Relaxed crystal structures

ZnIn2Se4 (I-4), relaxed in r2SCAN:
{"group": "I-4", "cell": {"a": 5.75, "c": 11.629}, "sites": [["Zn", "2a", 0, 0, 0], ["In", "2b", 0, 0, 0.5], ["In", "2c", 0, 0.5, 0.25], ["Se", "8g", 0.219, 0.2603, 0.8699]]}

LiZnInF6 (P321), relaxed in r2SCAN:
{"group": "P321", "cell": {"a": 8.892, "c": 4.626}, "sites": [["Li", "3e", 0.3005, 0, 0], ["Zn", "3f", 0.6433, 0, 0.5], ["In", "1b", 0, 0, 0.5], ["In", "2d", "1/3", "2/3", 0.0005], ["F", "6g", 0.1031, 0.8742, 0.263], ["F", "6g", 0.1069, 0.5407, 0.2444], ["F", "6g", 0.2136, 0.7741, 0.7589]]}
